Relaxed structures: amorphous Fe60Al19B14Si7

A learned potential made each cell by melting and quenching, and DFT then relaxed it at 0 K.

A cell of the glass, with its volume free (Al18B14Fe59Si7), relaxed in r2SCAN:
98
Lattice="10.357 0 0 0 10.357 0 0 0 10.357" pbc="T T T"
Fe 6.374 3.372 0.011
Fe 8.297 7.029 0.043
B 9.828 8.517 0.102
Fe 0.224 6.39 0.23
Si 5.927 9.738 0.252
Al 2.691 0.392 0.402
Al 8.768 4.246 0.424
Fe 0.823 2.168 0.558
Si 9.837 0.092 0.801
B 4.461 4.17 0.808
Fe 7.457 0.963 1.01
Al 5.112 1.686 1.331
Fe 6.631 5.359 1.276
Fe 4.406 6.158 1.408
Fe 8.023 8.886 1.469
Fe 2.912 2.64 1.748
Fe 0.762 4.565 1.743
Fe 4.007 8.552 1.674
B 3.038 4.68 1.757
Al 2.163 6.787 1.798
Fe 9.297 2.037 2.056
Fe 0.168 8.331 2.054
Si 7.122 3.082 2.332
Al 8.809 6.3 2.316
Fe 6.363 7.466 2.47
Fe 1.092 0.368 2.635
Fe 5.911 9.949 2.686
Fe 5.077 4.126 2.757
Al 3.497 0.243 2.961
Si 0.911 2.688 3.096
Fe 9.138 10.18 3.092
Fe 9.075 3.981 3.259
B 3.764 2.942 3.549
B 7.443 9.067 3.601
Fe 2.544 4.562 3.676
Fe 5.301 1.682 3.863
Al 4.391 6.359 3.87
Al 0.635 6.589 3.864
Fe 2.483 8.386 3.918
B 4.688 8.72 3.855
Fe 7.01 5.306 4.075
Fe 7.766 1.484 4.15
B 6.449 3.312 4.419
Fe 8.645 7.672 4.362
Fe 2.528 1.86 4.527
B 9.043 5.595 4.632
B 1.778 10.35 4.594
Fe 0.276 9.022 4.716
Fe 0.468 4.352 4.754
Fe 10.148 1.308 4.908
Fe 6.346 7.575 4.967
B 8.555 9.922 5.067
Fe 6.359 9.938 5.219
Fe 4.374 3.786 5.31
Al 3.901 0.061 5.586
Al 8.597 3.429 5.652
Fe 4.162 8.012 5.743
Al 2.452 5.932 5.845
B 6.478 4.167 5.926
Fe 6.159 2.02 6.133
Si 1.947 3.118 6.244
Al 10.028 6.883 6.317
Fe 1.598 0.721 6.549
Fe 7.725 5.802 6.548
Al 5.115 5.797 6.589
Al 1.897 8.55 6.727
Fe 7.954 8.597 6.69
Fe 8.064 0.956 6.828
Al 9.942 9.864 6.919
Fe 3.949 2.124 7.041
Fe 0.267 4.411 7.066
Fe 5.64 10.199 7.439
Si 10.136 2.079 7.461
B 4.059 8.847 7.542
Fe 5.94 7.796 7.678
Fe 3.084 4.474 7.828
Fe 5.694 3.715 7.856
Fe 8.216 3.467 8.139
Fe 3.519 6.968 8.104
Si 3.132 0.323 8.227
Fe 1.278 6.284 8.211
B 7.874 7.378 8.387
Fe 9.271 5.749 8.522
Fe 9.967 8.06 8.544
Fe 1.812 2.242 8.648
Al 6.653 1.499 8.902
Fe 0.605 0.094 9.019
Fe 7.003 5.492 8.992
Fe 8.043 9.506 9.178
Fe 0.407 4.009 9.386
Al 3.995 2.799 9.529
Fe 4.783 5.325 9.455
Fe 4.066 9.078 9.485
Fe 9.085 1.755 9.62
Al 1.81 8.235 9.791
B 3.852 7.174 10.146
Fe 6 7.488 10.133
Fe 2.496 5.051 10.181

A cell of the glass, with its volume free (Al20B14Fe61Si7), relaxed in r2SCAN:
102
Lattice="10.5524 0 0 0 10.5524 0 0 0 10.5524" pbc="T T T"
B 5.732 4.646 0.029
Fe 2.565 7.323 0.127
B 9.072 2.615 0.258
Fe 9.558 4.772 0.317
Fe 3.726 4.081 0.474
Fe 9.963 0.572 0.572
B 2.683 2.301 0.586
Fe 7.34 5.832 0.695
Fe 4.949 6.61 0.717
Fe 5.611 10.066 0.761
Al 5.586 2.435 0.916
Al 0.207 6.956 1.006
Al 8.406 9.266 0.962
Al 1.244 9.413 1.496
Fe 7.732 3.494 1.643
B 1.933 3.594 1.588
B 8.593 7.118 1.603
B 0.475 4.414 1.657
Al 3.673 0.524 2.01
Fe 1.479 1.437 2.06
Fe 9.967 2.65 2.136
Al 3.744 8.387 2.094
Fe 6.388 8.246 2.233
Fe 7.841 0.752 2.343
Al 5.639 4.752 2.322
Al 3.056 5.712 2.386
Fe 9.453 5.354 2.642
Fe 3.604 3.064 2.656
Fe 9.661 8.35 2.874
Al 10.181 0.333 3.243
B 8.232 2.458 3.323
Si 5.788 10.429 3.27
Fe 6.07 2.368 3.388
Fe 1.317 4.309 3.626
Al 7.644 6.712 3.625
Al 0.722 6.827 3.819
Fe 5.028 6.826 3.762
Fe 1.945 10.039 3.781
Fe 7.431 4.175 4.239
Al 8.07 9.667 4.206
Si 9.73 3.442 4.28
Fe 4.098 1.474 4.382
Fe 1.32 2.035 4.397
Fe 4.13 9.118 4.438
Fe 4.501 4.453 4.485
Fe 0.02 9.035 5.116
Fe 9.353 5.578 5.19
Fe 2.58 5.729 5.242
Fe 6.279 8.404 5.208
Al 7.918 1.744 5.38
B 0.621 0.425 5.542
Si 2.297 8.396 5.608
Fe 5.695 0.345 5.714
B 10.217 1.864 5.708
Fe 8.553 7.822 5.709
Fe 2.718 0.384 5.868
Fe 5.938 3.086 5.952
Al 6.692 5.811 5.996
Al 2.914 3.028 6.088
Fe 0.459 3.802 6.127
Fe 0.629 6.944 6.33
Al 4.473 7.095 6.41
Si 7.472 9.855 6.782
Fe 9.539 0.282 6.861
Fe 4.45 4.648 7
B 9.367 2.436 7.116
B 10.363 5.347 7.147
Fe 4.047 9.394 7.141
Fe 7.899 3.923 7.339
Fe 4.803 1.671 7.423
Fe 1.265 9.779 7.438
Fe 0.873 1.76 7.545
Fe 8.665 6.276 7.516
Fe 1.903 5.028 7.559
Fe 6.798 7.877 7.746
Al 9.713 8.483 7.73
Fe 7.279 1.551 7.81
Al 2.292 7.576 8.132
Si 2.919 0.728 8.154
Fe 10.112 3.961 8.633
Fe 5.788 10.136 8.724
Fe 6.375 5.806 8.815
Fe 2.721 3.079 8.932
Fe 5.21 3.481 8.918
B 10.352 10.463 8.852
Fe 9.418 1.684 9.024
Fe 0.141 6.453 8.963
Fe 4.628 7.88 8.965
Fe 8.294 9.885 9.123
Al 3.868 5.602 9.165
B 5.925 1.635 9.316
B 8.391 5.28 9.254
Fe 0.662 8.796 9.739
Fe 7.468 3.479 9.762
Fe 8.678 7.322 9.804
Si 3.206 9.471 9.852
Fe 1.501 0.668 10.013
Fe 4.088 1.163 10.091
Al 1.562 5.018 10.24
Si 6.557 8.091 10.177
Fe 7.504 1.048 10.511
Fe 0.632 2.803 10.548

A cell of the glass, with its volume free (Al18B14Fe59Si7), relaxed in r2SCAN:
98
Lattice="10.3529 0 0 0 10.3529 0 0 0 10.3529" pbc="T T T"
Fe 7.91 2.603 0.19
Si 0.071 5.725 0.273
Al 5.309 5.774 0.445
B 9.72 1.361 0.524
Fe 8.027 5.319 0.493
Fe 1.593 2.179 0.808
Fe 9.068 9.65 0.809
Fe 6.815 7.894 0.916
Al 0.944 8.306 0.881
Fe 4.992 9.599 0.87
Fe 10.03 3.51 1.323
B 6.654 3.989 1.263
Al 2.966 4.558 1.273
Fe 3.535 7.506 1.296
Al 2.693 10.202 1.5
Fe 3.953 2.114 1.69
Fe 9.152 7.312 1.776
Fe 0.393 0.396 2.049
Si 7.081 10.093 1.976
Fe 6.352 1.955 2.153
B 9.444 5.387 2.229
Fe 1.219 6.17 2.295
Al 6.834 6.053 2.595
Fe 8.89 1.733 2.707
Fe 8.007 3.96 2.728
Fe 5.102 4.075 2.687
B 0.672 2.437 2.931
Si 5.225 8.1 2.903
B 9.059 9.843 3.123
Fe 4.745 0.137 3.225
Fe 3.806 6.092 3.287
Fe 7.657 8.287 3.429
Al 2.513 8.491 3.436
Al 2.473 1.331 3.656
Fe 2.448 3.808 3.687
Fe 0.094 4.309 3.656
Al 0.003 7.982 3.761
B 7.097 2.593 3.979
Fe 7.306 0.568 4.242
Fe 8.662 6.151 4.274
Fe 0.394 0.039 4.376
Fe 4.771 2.357 4.353
Fe 6.437 4.445 4.617
Fe 1.615 6.231 4.636
Fe 5.988 6.688 4.817
Fe 5.9 9.133 4.935
Fe 0.601 2.32 5.032
Al 8.765 3.86 5.343
Fe 8.895 9.176 5.279
Fe 3.404 10.123 5.274
Fe 3.559 4.978 5.459
Al 3.868 7.578 5.455
B 7.565 7.701 5.72
Fe 1.534 8.638 5.842
B 1.565 0.632 5.961
Fe 6.979 2.356 5.988
Al 9.025 1.234 6.14
Fe 2.913 2.363 6.183
Fe 9.974 6.927 6.194
Al 0.891 4.301 6.317
Si 5.103 1.059 6.353
Al 5.211 3.713 6.632
Fe 7.46 5.731 6.647
B 4.729 9.43 6.625
Fe 7.16 10.049 6.839
Al 1.983 6.373 7.097
Fe 6.017 7.979 7.221
Fe 0.031 9.891 7.188
Fe 0.734 2.014 7.507
Fe 8.567 8.147 7.628
Fe 2.639 0.206 7.713
Al 4.796 6.004 7.69
Fe 3.406 8.277 7.691
Fe 9.039 3.184 7.843
Fe 3.087 4.202 7.945
Fe 6.793 1.731 8.272
Fe 4.409 2.245 8.338
Fe 9.443 5.651 8.309
Fe 0.878 8.124 8.455
Fe 5.056 10.171 8.52
Al 6.989 4.234 8.708
Fe 8.986 0.852 8.832
B 2.281 2.162 8.773
Fe 6.936 6.686 9.001
B 9.648 9.293 9.115
Fe 1.054 4.073 9.208
Al 7.211 9.438 9.354
Si 4.999 7.973 9.495
B 10.084 2.49 9.635
Al 2.558 6.4 9.619
Fe 0.915 0.191 9.701
B 9.274 4.096 9.701
Fe 2.855 8.956 9.768
B 3.105 3.146 9.915
Si 8.902 7.493 9.871
Fe 3.445 0.986 9.958
Si 5.841 1.204 10.318
Fe 5.175 3.379 10.333

A cell of the glass, with its volume free (Al20B14Fe61Si7), relaxed in r2SCAN:
102
Lattice="10.5364 0 0 0 10.5364 0 0 0 10.5364" pbc="T T T"
Fe 6.454 6.778 0.139
Fe 3.156 1.794 0.181
Fe 3.84 6.562 0.219
Fe 1.492 8.562 0.152
Fe 6.815 9.175 0.61
Fe 7.087 1.048 0.709
B 1.946 3.532 0.658
Fe 9.792 10.096 0.9
B 3.375 8.649 0.978
Al 10.16 4.314 1.097
Fe 3.785 4.357 1.265
Fe 10.412 6.841 1.274
Fe 4.724 10.266 1.335
Fe 0.494 2.021 1.398
B 5.071 8.136 1.377
Fe 2.099 10.41 1.651
B 9.06 1.267 1.841
Fe 8.113 5.907 1.909
Fe 5.062 2.036 1.95
Fe 8.01 2.99 1.993
Fe 2.435 6.859 2.05
B 6.637 7.403 2.057
Al 8.563 8.483 2.179
Al 6.007 4.376 2.331
Si 2.569 2.173 2.388
Fe 1.789 4.347 2.528
Fe 4.898 6.547 2.644
Fe 0.66 8.576 2.702
Fe 7.542 0.204 2.786
Fe 3.539 8.83 3.02
Al 10.532 0.318 3.292
Al 10.441 3.319 3.507
Al 5.945 8.937 3.483
Fe 0.904 6.114 3.733
Al 4.146 0.692 3.818
Si 9.26 6.824 3.834
Fe 3.838 3.251 3.914
Si 3.311 5.542 3.922
Al 8.065 4.346 4.045
Fe 8.684 1.719 4.111
Fe 6.288 2.448 4.126
B 2.142 7.779 4.089
Fe 6.92 6.693 4.202
Fe 8.559 9.288 4.621
Fe 1.899 9.813 4.575
Fe 5.517 4.715 4.995
Fe 4.528 7.146 5.034
Si 6.667 0.289 5.079
Al 1.815 1.658 5.121
Fe 0.206 8.136 5.138
Al 1.699 4.249 5.225
Fe 4.147 9.46 5.408
Fe 10.09 5.439 5.576
Fe 10.199 0.259 5.853
Fe 10.119 2.881 5.898
Fe 2.014 6.793 5.952
Fe 6.361 8.65 5.976
Al 4.722 2.477 6.137
Fe 8.395 7.232 6.188
Fe 7.735 4.773 6.348
Al 7.728 2.256 6.359
Si 6.103 6.389 6.672
B 9.624 8.954 6.668
Fe 3.225 0.579 6.926
Al 3.617 5.227 7.004
Al 1.627 9.121 7.005
Fe 7.95 10.097 7.132
Fe 2.368 2.966 7.191
B 9.383 5.524 7.422
Al 4.104 8.134 7.413
Fe 0.999 4.886 7.605
Al 5.448 10.432 7.583
Fe 1.06 0.965 7.686
B 0.249 2.891 7.724
Fe 10.477 7.222 7.669
B 8.732 8.337 8.03
Al 5.936 4.086 8.106
Fe 9.378 1.274 8.159
Fe 8.855 3.663 8.236
Fe 7.781 6.178 8.479
Fe 4.565 1.904 8.556
Al 6.65 8.339 8.603
Fe 2.266 7.023 8.693
Al 7.015 1.719 8.825
B 2.582 1.781 8.796
Fe 5.032 6.31 8.777
Fe 10.48 9.405 8.809
Fe 3.33 4.03 9.338
Fe 2.982 10.187 9.261
Fe 9.876 5.5 9.482
Fe 0.86 3.013 9.563
Si 8.29 10.175 9.581
B 0.363 7.232 9.708
Fe 4.649 8.649 9.862
Si 0.917 0.631 10.108
Fe 8.868 7.828 10.111
B 5.059 0.871 10.258
B 5.205 4.972 10.307
Fe 9.081 2.223 10.386
Al 7.613 4.471 10.412
Fe 5.63 2.973 10.468
Fe 1.609 5.533 10.479
